Relaxed point defects in GeGa2Se2Si (R-3m)

Each is one defect in a periodic cell, named by the atoms that it adds and removes. Nearby atoms may have rearranged, and its site needn't be the most stable one. Unless it was free, the lattice is the bulk crystal's, which may come from another functional.

One interstitial Ga atom (Ga29Ge14Se28Si14, charge -1), loosely relaxed in r2SCAN+rVV10:
85
Lattice="-7.6657 -6.6387 0 1.9164 -9.9581 0 -3.8329 -2.2129 22.2724" pbc="T T T"
Ge -1.949 -7.928 0.104
Ge -5.75 -14.44 0.409
Ge -3.83 -11.112 0.391
Ge 0.019 -11.086 0.387
Ge -5.706 -7.755 0.397
Ge -3.816 -4.499 0.433
Ge 0.054 -4.515 0.49
Ga -1.043 -8.434 2.26
Ga -6.314 -14.501 2.824
Ga -3.847 -11.059 2.818
Ga 0.012 -11.106 2.844
Ga -5.681 -7.612 2.83
Ga 0.214 -4.382 2.936
Ga -4.017 -4.327 2.856
Ga -1.871 -6.427 3.404
Se -3.993 -13.231 3.86
Se -5.628 -9.761 3.949
Se -1.918 -3.413 3.891
Se -1.946 -10.045 3.963
Se -7.691 -6.698 3.969
Se -4.211 -6.338 4.296
Se -7.15 -12.845 4.521
Se -3.836 -11.086 7.246
Se -5.728 -14.419 7.269
Se 0.003 -11.082 7.258
Se -7.673 -11.046 7.309
Se -5.743 -7.768 7.277
Se -1.907 -7.758 7.252
Se -3.811 -4.423 7.277
Ga -7.655 -13.291 8.361
Ga -3.829 -13.289 8.37
Ga -5.739 -9.969 8.388
Ga -1.927 -9.977 8.359
Ga -7.671 -6.663 8.378
Ga -3.83 -6.646 8.367
Ga -1.925 -3.313 8.41
Si -7.66 -13.308 10.752
Si -3.829 -13.305 10.76
Si -5.742 -9.99 10.772
Si -1.914 -9.987 10.752
Si -7.662 -6.676 10.762
Si -3.826 -6.67 10.756
Si -1.916 -3.343 10.79
Si -7.671 -15.518 11.521
Si -5.755 -12.201 11.533
Si -1.929 -12.19 11.538
Si -7.667 -8.88 11.545
Si -3.835 -8.878 11.534
Si -5.754 -5.561 11.518
Si -1.919 -5.563 11.531
Ga -7.664 -15.534 13.907
Ga -5.752 -12.216 13.921
Ga -1.922 -12.205 13.921
Ga -7.658 -8.89 13.93
Ga -3.829 -8.891 13.92
Ga -5.751 -5.572 13.903
Ga -1.919 -5.577 13.917
Se -5.757 -14.43 15.024
Se -7.676 -11.107 15.032
Se -3.847 -11.102 15.034
Se -9.589 -7.781 15.027
Se -5.748 -7.775 15.032
Se -1.916 -7.789 15.027
Se -3.846 -4.464 15.015
Se -9.629 -12.264 18.134
Se -3.706 -2.331 18.15
Se -7.63 -15.535 18.243
Se -5.735 -12.255 18.2
Se -7.585 -8.886 18.241
Se -3.8 -8.905 18.228
Se -5.709 -5.572 18.261
Ga -7.713 -11.154 19.239
Ga -3.737 -11.179 19.21
Ga -9.566 -14.427 19.35
Ga -9.539 -7.801 19.334
Ga -5.722 -14.435 19.381
Ga -5.69 -7.783 19.416
Ga -3.79 -4.491 19.392
Ge -7.741 -11.186 21.633
Ge -3.739 -11.146 21.592
Ge -9.551 -14.46 21.769
Ge -5.716 -14.45 21.806
Ge -9.561 -7.776 21.751
Ge -5.701 -7.827 21.846
Ge -3.79 -4.506 21.848

One interstitial Ga atom (Ga29Ge14Se28Si14, charge +2, atomic moments summing to 0.7 μB), relaxed in r2SCAN+rVV10:
85
Lattice="-7.6657 -6.6387 0 1.9164 -9.9581 0 -3.8329 -2.2129 22.2724" pbc="T T T"
Ge -5.791 -14.393 0.239
Ge -3.825 -11.017 0.249
Ge -3.793 -4.443 0.239
Ge 0.008 -11.048 0.365
Ge -5.752 -7.742 0.366
Ge -1.916 -7.735 0.363
Ge -0.006 -4.408 0.364
Ga -5.938 -14.49 2.634
Ga -3.829 -10.824 2.642
Ga -3.639 -4.523 2.635
Ga -0.011 -11.068 2.789
Ga -5.755 -7.713 2.788
Ga -1.912 -7.736 2.802
Ga 0.029 -4.42 2.786
Se -3.838 -13.26 3.259
Se -1.931 -9.954 3.931
Se -5.735 -9.938 3.921
Se -7.683 -6.616 3.923
Se -3.836 -6.609 3.922
Se 0.012 -6.635 3.924
Se -1.918 -3.322 3.915
Ga -3.848 -13.344 5.768
Se -7.69 -11.073 7.295
Se 0.027 -11.068 7.303
Se -5.746 -7.783 7.295
Se -1.919 -7.768 7.305
Se -3.827 -11.132 7.448
Se -5.717 -14.378 7.487
Se -3.858 -4.433 7.473
Ga -7.745 -13.238 8.479
Ga -5.819 -9.965 8.466
Ga -1.852 -9.948 8.471
Ga -7.643 -6.73 8.483
Ga -3.848 -6.74 8.48
Ga -1.87 -3.28 8.483
Ga -3.827 -13.289 8.724
Si -7.676 -13.297 10.871
Si -5.757 -9.977 10.864
Si -1.922 -9.981 10.863
Si -7.671 -6.667 10.874
Si -3.837 -6.663 10.87
Si -1.918 -3.34 10.875
Si -3.836 -13.297 11.054
Si -7.679 -15.509 11.621
Si -7.679 -8.872 11.647
Si -3.847 -8.874 11.626
Si -1.935 -5.551 11.634
Si -5.793 -12.17 11.667
Si -1.898 -12.171 11.675
Si -5.763 -5.585 11.669
Ga -7.67 -15.518 14.018
Ga -7.676 -8.875 14.045
Ga -3.842 -8.886 14.023
Ga -1.935 -5.557 14.027
Ga -5.788 -12.184 14.052
Ga -1.902 -12.184 14.06
Ga -5.759 -5.581 14.054
Se -5.77 -14.407 15.119
Se -7.708 -11.081 15.144
Se -3.854 -11.091 15.12
Se -5.757 -7.788 15.143
Se -1.931 -7.773 15.106
Se -3.852 -4.45 15.128
Se -9.582 -7.75 15.15
Se -7.649 -15.484 18.238
Se -9.575 -12.157 18.216
Se -5.758 -12.174 18.178
Se -1.894 -12.173 18.214
Se -3.791 -8.859 18.178
Se -7.646 -8.824 18.18
Se -5.726 -5.526 18.22
Ga -9.578 -14.368 19.312
Ga -5.734 -14.369 19.311
Ga -3.846 -11.075 19.264
Ga -7.658 -11.026 19.273
Ga -5.709 -7.759 19.269
Ga -9.568 -7.745 19.313
Ga -3.824 -4.417 19.327
Ge -9.586 -14.365 21.733
Ge -5.716 -14.374 21.732
Ge -3.868 -11.086 21.677
Ge -7.653 -11.011 21.688
Ge -9.575 -7.76 21.731
Ge -5.689 -7.768 21.681
Ge -3.823 -4.419 21.748

One interstitial Ge atom (Ga28Ge15Se28Si14, charge -2), loosely relaxed in r2SCAN+rVV10:
85
Lattice="-7.6657 -6.6387 0 1.9164 -9.9581 0 -3.8329 -2.2129 22.2724" pbc="T T T"
Ge -5.795 -14.416 0.293
Ge -0.013 -11.071 0.32
Ge -5.743 -7.739 0.325
Ge -1.923 -7.747 0.296
Ge 0.011 -4.428 0.334
Ge -3.83 -11.043 0.415
Ge -3.815 -4.441 0.405
Ga -5.734 -14.37 2.705
Ga 0.008 -11.089 2.741
Ga -1.906 -7.74 2.714
Ga -5.762 -7.729 2.751
Ga 0.029 -4.422 2.759
Ga -3.82 -11.056 2.869
Ga -3.838 -4.448 2.857
Ge -3.851 -13.285 3.738
Se -7.705 -6.65 3.814
Se -0.039 -6.635 3.812
Se -5.769 -9.899 3.873
Se -1.855 -9.909 3.856
Se -3.82 -6.709 3.868
Se -1.869 -3.334 3.865
Se -4.772 -13.845 5.835
Se 0.012 -11.09 7.204
Se -7.52 -11.024 7.199
Se -3.707 -10.831 7.217
Se -5.74 -7.68 7.222
Se -1.907 -7.713 7.178
Se -3.565 -4.45 7.214
Ga -3.73 -13.212 7.977
Ga -3.798 -6.611 8.341
Ga -7.922 -13.105 8.442
Ga -5.659 -9.892 8.357
Ga -1.821 -9.871 8.375
Ga -1.77 -3.327 8.375
Se -5.961 -14.472 8.515
Ga -7.704 -6.902 8.457
Si -3.781 -13.256 10.5
Si -3.807 -6.619 10.742
Si -7.727 -13.208 10.819
Si -5.718 -9.938 10.753
Si -1.863 -9.934 10.76
Si -7.655 -6.715 10.83
Si -1.863 -3.299 10.779
Si -5.702 -12.181 11.421
Si -5.748 -5.482 11.417
Si -7.641 -15.452 11.522
Si -1.918 -12.17 11.462
Si -3.803 -8.831 11.503
Si -7.633 -8.887 11.638
Si -1.958 -5.482 11.619
Ga -5.729 -12.186 13.821
Ga -5.748 -5.497 13.821
Ga -7.676 -15.483 13.899
Ga -1.919 -12.169 13.857
Ga -3.823 -8.838 13.887
Ga -7.647 -8.901 13.994
Ga -1.965 -5.509 13.984
Se -5.748 -14.377 14.98
Se -3.846 -11.058 14.977
Se -9.6 -7.75 15.015
Se -5.73 -7.7 14.996
Se -1.932 -7.748 15.046
Se -3.892 -4.388 15.049
Se -7.643 -11.123 15.053
Se -7.646 -15.493 18.181
Se -9.579 -12.177 18.173
Se -5.753 -12.206 18.159
Se -1.879 -12.173 18.184
Se -7.638 -8.85 18.172
Se -3.806 -8.847 18.184
Se -5.74 -5.523 18.195
Ga -9.558 -14.38 19.324
Ga -5.754 -14.396 19.338
Ga -7.66 -11.07 19.284
Ga -3.841 -11.086 19.256
Ga -9.556 -7.737 19.317
Ga -5.731 -7.74 19.301
Ga -3.821 -4.424 19.309
Ge -9.547 -14.391 21.742
Ge -7.661 -11.086 21.696
Ge -3.848 -11.093 21.656
Ge -9.559 -7.735 21.732
Ge -5.74 -7.74 21.709
Ge -3.821 -4.43 21.721
Ge -5.763 -14.408 21.757

One interstitial Si atom (Ga28Ge14Se28Si15, charge -2), loosely relaxed in r2SCAN+rVV10:
85
Lattice="-7.6657 -6.6387 0 1.9164 -9.9581 0 -3.8329 -2.2129 22.2724" pbc="T T T"
Ge -5.801 -14.417 0.295
Ge -0.025 -11.074 0.317
Ge -1.933 -7.75 0.298
Ge -5.752 -7.743 0.325
Ge 0.001 -4.432 0.335
Ge -3.843 -11.053 0.421
Ge -3.828 -4.438 0.414
Ga -5.721 -14.366 2.706
Ga -0.009 -11.093 2.738
Ga -1.924 -7.749 2.715
Ga -5.769 -7.744 2.75
Ga 0.01 -4.433 2.759
Ga -3.836 -11.103 2.877
Ga -3.884 -4.429 2.867
Si -3.879 -13.298 3.75
Se -7.714 -6.657 3.804
Se -0.045 -6.651 3.806
Se -5.783 -9.915 3.87
Se -1.876 -9.922 3.853
Se -3.835 -6.705 3.863
Se -1.889 -3.337 3.861
Se -4.732 -13.828 5.776
Se 0.024 -11.087 7.203
Se -7.519 -11.018 7.201
Se -3.704 -10.836 7.219
Se -5.732 -7.679 7.224
Se -1.896 -7.715 7.18
Se -3.559 -4.453 7.211
Ga -3.717 -13.214 7.978
Ga -3.788 -6.613 8.342
Ga -7.91 -13.103 8.441
Ga -5.655 -9.891 8.359
Ga -1.814 -9.874 8.374
Ga -1.769 -3.323 8.378
Se -5.93 -14.453 8.498
Ga -7.694 -6.889 8.454
Si -3.764 -13.248 10.505
Si -3.798 -6.619 10.742
Si -7.714 -13.205 10.817
Si -5.709 -9.934 10.755
Si -1.854 -9.931 10.758
Si -7.641 -6.709 10.828
Si -1.851 -3.296 10.782
Si -5.689 -12.177 11.421
Si -5.734 -5.475 11.418
Si -7.63 -15.45 11.518
Si -1.903 -12.165 11.468
Si -3.793 -8.829 11.505
Si -7.622 -8.88 11.638
Si -1.947 -5.481 11.617
Ga -5.717 -12.179 13.821
Ga -5.739 -5.492 13.822
Ga -7.658 -15.477 13.896
Ga -1.902 -12.168 13.862
Ga -3.817 -8.834 13.89
Ga -7.637 -8.894 13.995
Ga -1.954 -5.503 13.982
Se -5.735 -14.368 14.982
Se -3.831 -11.056 14.977
Se -9.588 -7.741 15.017
Se -5.721 -7.694 14.999
Se -1.919 -7.745 15.037
Se -7.632 -11.118 15.051
Se -3.883 -4.387 15.051
Se -7.655 -15.495 18.184
Se -9.587 -12.173 18.172
Se -5.762 -12.204 18.159
Se -1.889 -12.174 18.184
Se -7.646 -8.853 18.177
Se -3.818 -8.848 18.19
Se -5.748 -5.524 18.196
Ga -9.568 -14.377 19.322
Ga -5.763 -14.395 19.337
Ga -7.669 -11.074 19.291
Ga -3.85 -11.088 19.26
Ga -9.565 -7.741 19.32
Ga -5.743 -7.74 19.308
Ga -3.83 -4.423 19.311
Ge -9.558 -14.394 21.738
Ge -7.67 -11.095 21.703
Ge -3.856 -11.093 21.66
Ge -9.566 -7.737 21.734
Ge -5.754 -7.74 21.717
Ge -3.831 -4.433 21.723
Ge -5.777 -14.41 21.754

One interstitial Si atom (Ga28Ge14Se28Si15, charge +1, atomic moments summing to 0.5 μB), relaxed in r2SCAN+rVV10:
85
Lattice="-7.6657 -6.6387 0 1.9164 -9.9581 0 -3.8329 -2.2129 22.2724" pbc="T T T"
Ge -5.757 -14.345 0.411
Ge -3.835 -11.045 0.446
Ge -0.003 -11.026 0.429
Ge -5.752 -7.706 0.42
Ge -1.91 -7.71 0.444
Ge -3.828 -4.389 0.41
Ge -0.001 -4.385 0.443
Ga -5.782 -14.342 2.826
Ga -5.758 -7.719 2.835
Ga -3.789 -4.385 2.825
Ga -3.855 -10.959 2.88
Ga -0.07 -11.049 2.855
Ga -1.841 -7.734 2.874
Ga -0.004 -4.386 2.864
Se -3.835 -13.286 3.987
Se -5.781 -9.899 4.003
Se -1.938 -9.94 4.022
Se -7.673 -6.59 3.976
Se -3.84 -6.597 3.974
Se 0.026 -6.597 4.01
Se -1.923 -3.299 3.999
Si -5.757 -5.447 5.608
Se -3.81 -11.076 7.24
Se -7.646 -11.044 7.225
Se 0.003 -11.043 7.237
Se -1.942 -7.743 7.232
Se -5.739 -14.383 7.264
Se -5.755 -7.727 7.254
Se -3.835 -4.436 7.265
Ga -7.751 -13.243 8.375
Ga -3.827 -13.25 8.407
Ga -5.736 -10.006 8.372
Ga -1.913 -9.955 8.375
Ga -7.698 -6.651 8.401
Ga -3.824 -6.655 8.401
Ga -1.849 -3.288 8.382
Si -7.675 -13.274 10.771
Si -3.833 -13.278 10.791
Si -1.918 -9.956 10.765
Si -5.753 -9.949 10.769
Si -7.671 -6.64 10.786
Si -3.832 -6.64 10.787
Si -1.914 -3.319 10.779
Si -7.681 -15.484 11.543
Si -5.765 -12.164 11.534
Si -1.921 -12.163 11.541
Si -3.841 -8.852 11.548
Si -7.677 -8.848 11.556
Si -5.76 -5.532 11.551
Si -1.926 -5.525 11.552
Ga -7.675 -15.488 13.938
Ga -5.756 -12.178 13.932
Ga -1.918 -12.176 13.937
Ga -3.839 -8.855 13.943
Ga -5.756 -5.541 13.947
Ga -1.922 -5.535 13.95
Ga -7.674 -8.853 13.954
Se -5.765 -14.386 15.048
Se -3.846 -11.069 15.042
Se -7.673 -11.07 15.053
Se -9.602 -7.74 15.052
Se -5.758 -7.747 15.059
Se -1.93 -7.748 15.055
Se -3.85 -4.424 15.052
Se -7.653 -15.457 18.268
Se -9.568 -12.129 18.283
Se -5.741 -12.133 18.275
Se -1.896 -12.137 18.272
Se -7.649 -8.821 18.285
Se -3.812 -8.815 18.275
Se -5.729 -5.506 18.275
Ga -9.568 -14.342 19.382
Ga -5.741 -14.35 19.376
Ga -7.656 -11.03 19.402
Ga -3.825 -11.032 19.376
Ga -9.574 -7.705 19.381
Ga -5.735 -7.716 19.386
Ga -3.831 -4.385 19.386
Ge -5.738 -14.35 21.804
Ge -9.578 -14.346 21.808
Ge -7.649 -11.042 21.835
Ge -3.828 -11.038 21.802
Ge -9.573 -7.711 21.806
Ge -5.728 -7.72 21.811
Ge -3.827 -4.396 21.812

One interstitial Se atom (Ga28Ge14Se29Si14, charge +2), loosely relaxed in r2SCAN+rVV10:
85
Lattice="-7.6657 -6.6387 0 1.9164 -9.9581 0 -3.8329 -2.2129 22.2724" pbc="T T T"
Ge 0.059 -11.293 0.348
Ge -5.694 -14.373 0.432
Ge -2.081 -7.581 0.36
Ge -3.791 -11.029 0.516
Ge -5.69 -7.705 0.484
Ge -3.835 -4.409 0.452
Ge 0.076 -4.42 0.507
Se -0.96 -9.401 1.595
Ga -5.784 -14.422 2.866
Ga -5.74 -7.769 2.913
Ga -3.881 -4.407 2.889
Ga 0.029 -4.429 2.94
Ga -3.832 -11.06 2.967
Ga 0.111 -11.221 3.094
Ga -1.98 -7.562 3.102
Se -3.878 -13.295 4.001
Se -5.761 -9.946 4.05
Se -7.629 -6.643 4.055
Se -3.934 -6.573 4.101
Se 0.043 -6.611 4.067
Se -1.939 -3.443 4.101
Se -1.982 -9.987 4.209
Se -5.738 -14.38 7.247
Se -7.651 -11.061 7.25
Se -3.814 -11.061 7.244
Se 0.014 -11.063 7.251
Se -5.737 -7.741 7.252
Se -1.907 -7.74 7.254
Se -3.821 -4.419 7.256
Ga -7.66 -13.27 8.369
Ga -3.833 -13.27 8.367
Ga -5.74 -9.952 8.366
Ga -1.909 -9.953 8.371
Ga -7.66 -6.63 8.369
Ga -3.831 -6.63 8.373
Ga -1.907 -3.316 8.372
Si -7.662 -13.279 10.76
Si -3.828 -13.276 10.759
Si -5.743 -9.959 10.757
Si -1.912 -9.957 10.76
Si -7.661 -6.64 10.76
Si -3.827 -6.639 10.762
Si -1.911 -3.32 10.762
Si -7.669 -15.488 11.522
Si -5.754 -12.168 11.518
Si -1.92 -12.167 11.52
Si -7.668 -8.85 11.518
Si -3.838 -8.849 11.521
Si -5.754 -5.529 11.517
Si -1.92 -5.53 11.522
Ga -7.673 -15.493 13.914
Ga -5.752 -12.178 13.909
Ga -1.919 -12.177 13.91
Ga -7.669 -8.853 13.909
Ga -3.843 -8.851 13.911
Ga -5.75 -5.535 13.91
Ga -1.92 -5.541 13.913
Se -5.76 -14.388 15.028
Se -7.676 -11.066 15.025
Se -3.844 -11.064 15.024
Se -9.594 -7.748 15.029
Se -5.762 -7.743 15.033
Se -1.932 -7.75 15.033
Se -3.842 -4.427 15.032
Se -7.676 -15.507 18.233
Se -9.585 -12.191 18.21
Se -5.8 -12.197 18.186
Se -1.898 -12.178 18.244
Se -7.65 -8.842 18.245
Se -5.738 -5.519 18.244
Se -3.811 -8.841 18.267
Ga -3.893 -11.105 19.201
Ga -5.773 -14.398 19.316
Ga -7.699 -11.062 19.311
Ga -5.744 -7.736 19.322
Ga -3.816 -4.432 19.322
Ga -9.553 -14.37 19.383
Ga -9.57 -7.737 19.36
Ge -5.797 -14.407 21.742
Ge -7.688 -11.097 21.738
Ge -3.726 -11.033 21.67
Ge -9.507 -14.363 21.82
Ge -9.537 -7.752 21.783
Ge -5.675 -7.582 21.759
Ge -3.648 -4.459 21.761

One interstitial Se atom (Ga28Ge14Se29Si14, charge -2), loosely relaxed in r2SCAN+rVV10:
85
Lattice="-7.6657 -6.6387 0 1.9164 -9.9581 0 -3.8329 -2.2129 22.2724" pbc="T T T"
Ge -0.048 -11.057 0.435
Ge -3.871 -11.046 0.426
Ge -5.785 -14.368 0.471
Ge -5.785 -7.734 0.452
Ge -1.959 -7.73 0.47
Ge -3.872 -4.412 0.455
Ge -0.04 -4.414 0.474
Ga -3.863 -11.041 2.841
Ga -5.786 -14.377 2.899
Ga -0.056 -11.059 2.853
Ga -5.783 -7.741 2.874
Ga -1.965 -7.722 2.897
Ga -3.875 -4.411 2.878
Ga -0.041 -4.419 2.899
Se -3.871 -13.231 3.962
Se -5.781 -9.951 3.977
Se -1.966 -9.947 3.976
Se -7.725 -6.657 3.957
Se -3.896 -6.616 3.998
Se -0.045 -6.631 4.011
Se -1.971 -3.301 3.984
Se -5.107 -14.734 6.693
Se -7.692 -10.913 7.052
Se -2.17 -7.845 7.057
Se -0.025 -10.909 7.203
Se -3.806 -11.145 7.312
Se -5.843 -7.923 7.278
Se -3.683 -4.416 7.296
Ga -3.863 -13.407 8.296
Ga -3.98 -6.728 8.278
Ga -7.66 -6.503 8.285
Ga -1.827 -3.161 8.295
Ga -5.787 -10.122 8.373
Ga -1.932 -9.887 8.364
Ga -1.122 -6.038 8.563
Se -6.709 -13.786 9.069
Si -3.749 -13.332 10.732
Si -7.625 -6.685 10.721
Si -3.839 -6.711 10.691
Si -1.819 -3.301 10.698
Si -5.708 -10.069 10.789
Si -1.85 -9.969 10.774
Si -1.825 -5.601 11.142
Si -7.45 -13.402 11.193
Si -1.836 -12.211 11.507
Si -7.595 -8.884 11.543
Si -3.807 -8.907 11.523
Si -5.724 -5.577 11.528
Si -7.6 -15.65 11.72
Si -5.556 -12.197 11.744
Ga -1.876 -5.583 13.684
Ga -1.838 -12.247 13.919
Ga -7.593 -8.935 13.936
Ga -3.757 -8.911 13.925
Ga -5.701 -5.588 13.918
Ga -7.621 -15.651 14.078
Ga -5.59 -12.189 14.095
Se -7.615 -11.138 15.035
Se -5.692 -7.805 15.05
Se -1.873 -7.778 15.036
Se -3.802 -4.492 15.031
Se -5.686 -14.468 15.115
Se -3.671 -11.075 15.158
Se -9.516 -7.911 15.157
Se -7.689 -15.49 18.289
Se -9.594 -12.168 18.29
Se -5.759 -12.16 18.296
Se -1.93 -12.174 18.316
Se -7.671 -8.841 18.295
Se -3.849 -8.848 18.297
Se -5.748 -5.537 18.295
Ga -9.608 -14.376 19.409
Ga -5.768 -14.385 19.388
Ga -7.687 -11.052 19.4
Ga -3.853 -11.055 19.423
Ga -9.599 -7.74 19.412
Ga -5.765 -7.741 19.42
Ga -3.847 -4.43 19.42
Ge -9.616 -14.379 21.831
Ge -5.781 -14.385 21.807
Ge -3.859 -11.052 21.844
Ge -7.689 -11.049 21.818
Ge -9.61 -7.738 21.834
Ge -5.772 -7.739 21.841
Ge -3.859 -4.426 21.838

One interstitial Se atom (Ga28Ge14Se29Si14, charge -1, atomic moments summing to 0.6 μB), loosely relaxed in r2SCAN+rVV10:
85
Lattice="-7.6657 -6.6387 0 1.9164 -9.9581 0 -3.8329 -2.2129 22.2724" pbc="T T T"
Ge -3.853 -11.054 0.422
Ge -0.028 -11.061 0.423
Ge -5.769 -7.737 0.438
Ge -3.854 -4.417 0.439
Ge -5.771 -14.373 0.464
Ge -1.943 -7.733 0.46
Ge -0.022 -4.42 0.459
Ga -3.848 -11.058 2.839
Ga -0.033 -11.073 2.839
Ga -5.771 -14.383 2.891
Ga -5.774 -7.75 2.859
Ga -1.942 -7.737 2.886
Ga -3.863 -4.419 2.86
Ga -0.023 -4.428 2.884
Se -3.853 -13.246 3.964
Se -5.765 -9.959 3.97
Se -1.945 -9.963 3.967
Se -7.711 -6.663 3.953
Se -3.88 -6.627 3.978
Se -0.029 -6.637 4.006
Se -1.957 -3.313 3.971
Se -5.131 -14.736 6.741
Se -7.686 -10.867 7.039
Se -2.192 -7.864 7.038
Se -0.029 -10.943 7.23
Se -3.8 -11.153 7.304
Se -5.816 -7.923 7.3
Se -3.684 -4.434 7.294
Ga -3.848 -13.41 8.301
Ga -3.965 -6.708 8.31
Ga -7.647 -6.549 8.291
Ga -1.016 -6.102 8.305
Ga -1.849 -3.188 8.325
Ga -5.756 -10.123 8.389
Ga -1.932 -9.909 8.377
Se -6.736 -13.789 9.05
Si -3.794 -13.328 10.739
Si -7.64 -6.67 10.726
Si -3.824 -6.699 10.72
Si -1.845 -3.319 10.728
Si -5.73 -10.058 10.798
Si -1.87 -9.968 10.783
Si -7.543 -13.366 11.161
Si -1.893 -5.561 11.428
Si -1.878 -12.207 11.509
Si -3.824 -8.901 11.535
Si -5.732 -5.573 11.531
Si -7.619 -8.87 11.55
Si -7.624 -15.618 11.711
Si -5.624 -12.196 11.737
Ga -1.869 -12.219 13.92
Ga -7.621 -8.899 13.944
Ga -3.792 -8.9 13.934
Ga -5.721 -5.586 13.922
Ga -1.891 -5.569 13.851
Ga -7.622 -15.626 14.07
Ga -5.621 -12.193 14.09
Se -7.648 -11.117 15.046
Se -1.893 -7.763 15.043
Se -3.811 -4.479 15.033
Se -5.696 -14.455 15.123
Se -5.713 -7.792 15.063
Se -3.709 -11.065 15.154
Se -9.549 -7.882 15.152
Se -7.676 -15.491 18.28
Se -9.579 -12.166 18.28
Se -5.743 -12.16 18.28
Se -1.918 -12.174 18.301
Se -7.657 -8.843 18.287
Se -3.831 -8.849 18.285
Se -5.741 -5.532 18.283
Ga -9.594 -14.374 19.4
Ga -5.759 -14.38 19.38
Ga -7.668 -11.055 19.393
Ga -3.839 -11.056 19.412
Ga -9.587 -7.742 19.402
Ga -5.748 -7.738 19.404
Ga -3.834 -4.429 19.407
Ge -9.596 -14.385 21.822
Ge -5.763 -14.387 21.8
Ge -7.672 -11.057 21.812
Ge -3.845 -11.054 21.833
Ge -9.596 -7.739 21.824
Ge -5.755 -7.744 21.826
Ge -3.841 -4.431 21.825

Ga in place of one Se atom (Ga29Ge14Se27Si14, charge -1), relaxed in r2SCAN+rVV10:
84
Lattice="-7.6657 -6.6387 0 1.9164 -9.9581 0 -3.8329 -2.2129 22.2724" pbc="T T T"
Ge -3.852 -11.05 0.441
Ge -1.926 -7.732 0.474
Ge -3.866 -4.425 0.472
Ge -0.025 -4.394 0.474
Ge -5.757 -14.329 0.557
Ge -0.042 -11.063 0.58
Ge -5.738 -7.754 0.554
Ga -3.852 -11.057 2.857
Ga -1.895 -7.734 2.897
Ga -3.874 -4.48 2.896
Ga -0.056 -4.387 2.896
Ga -5.737 -14.331 3.029
Ga -5.742 -7.784 3.024
Ga -0.077 -11.078 3.06
Ga -7.693 -6.63 3.707
Se -3.78 -13.202 4.015
Se -5.763 -10.05 4.009
Se -2.036 -9.918 4.021
Se -3.791 -6.673 4.024
Se -0.042 -6.554 4.006
Se -2.012 -3.378 4.02
Se -5.743 -14.39 7.194
Se -7.656 -11.058 7.207
Se -3.822 -11.06 7.211
Se 0.019 -11.056 7.195
Se -5.754 -7.738 7.199
Se -1.911 -7.742 7.208
Se -3.828 -4.423 7.21
Ga -7.668 -13.272 8.311
Ga -3.835 -13.272 8.314
Ga -5.747 -9.953 8.317
Ga -1.91 -9.951 8.314
Ga -7.667 -6.631 8.33
Ga -3.838 -6.632 8.314
Ga -1.913 -3.314 8.313
Si -7.661 -13.28 10.705
Si -3.833 -13.281 10.708
Si -5.746 -9.957 10.71
Si -1.909 -9.961 10.708
Si -7.662 -6.641 10.72
Si -3.832 -6.643 10.708
Si -1.914 -3.318 10.707
Si -7.672 -15.486 11.491
Si -5.756 -12.168 11.486
Si -1.925 -12.17 11.484
Si -7.672 -8.851 11.493
Si -3.836 -8.851 11.486
Si -5.754 -5.531 11.491
Si -1.923 -5.531 11.481
Ga -7.671 -15.494 13.886
Ga -5.746 -12.179 13.881
Ga -1.922 -12.18 13.879
Ga -7.671 -8.858 13.887
Ga -3.835 -8.853 13.881
Ga -5.751 -5.538 13.884
Ga -1.916 -5.542 13.878
Se -5.759 -14.388 15.001
Se -7.673 -11.072 14.995
Se -3.841 -11.064 14.995
Se -9.598 -7.749 14.996
Se -5.759 -7.748 14.999
Se -1.927 -7.747 15.003
Se -3.839 -4.431 14.995
Se -7.67 -15.489 18.323
Se -5.722 -12.155 18.325
Se -1.915 -12.152 18.323
Se -9.591 -12.139 18.317
Se -3.837 -8.86 18.328
Se -7.672 -8.825 18.318
Se -5.728 -5.516 18.326
Ga -9.596 -14.359 19.432
Ga -5.752 -14.376 19.441
Ga -7.658 -11.047 19.429
Ga -5.754 -7.732 19.446
Ga -3.82 -11.06 19.502
Ga -9.6 -7.737 19.481
Ga -3.838 -4.386 19.486
Ge -9.603 -14.372 21.844
Ge -7.668 -11.048 21.843
Ge -5.743 -14.381 21.86
Ge -3.809 -11.069 21.93
Ge -9.618 -7.76 21.905
Ge -5.757 -7.735 21.864
Ge -3.843 -4.382 21.91
